Relaxed crystal structures

CaCu3S3 (R-3), relaxed in r2SCAN:
{"group": "R-3", "cell": {"a": 6.604, "c": 19.872}, "sites": [["Ca", "6c", 0, 0, 0.1665], ["Cu", "18f", 0.0005, 0.3347, 0.2893], ["S", "18f", 0.0005, 0.3325, 0.7444]]}

CaCu3Se3 (R-3), relaxed in r2SCAN:
{"group": "R-3", "cell": {"a": 6.907, "c": 20.586}, "sites": [["Ca", "6c", 0, 0, 0.1663], ["Cu", "18f", 0.0017, 0.342, 0.6257], ["Se", "18f", 0.0011, 0.3283, 0.413]]}

Cu3AlS4 (P-43m), relaxed in r2SCAN:
{"group": "P-43m", "cell": {"a": 5.231}, "sites": [["Al", "1a", 0, 0, 0], ["Cu", "3c", 0, 0.5, 0.5], ["S", "4e", 0.2496, 0.2496, 0.2496]]}
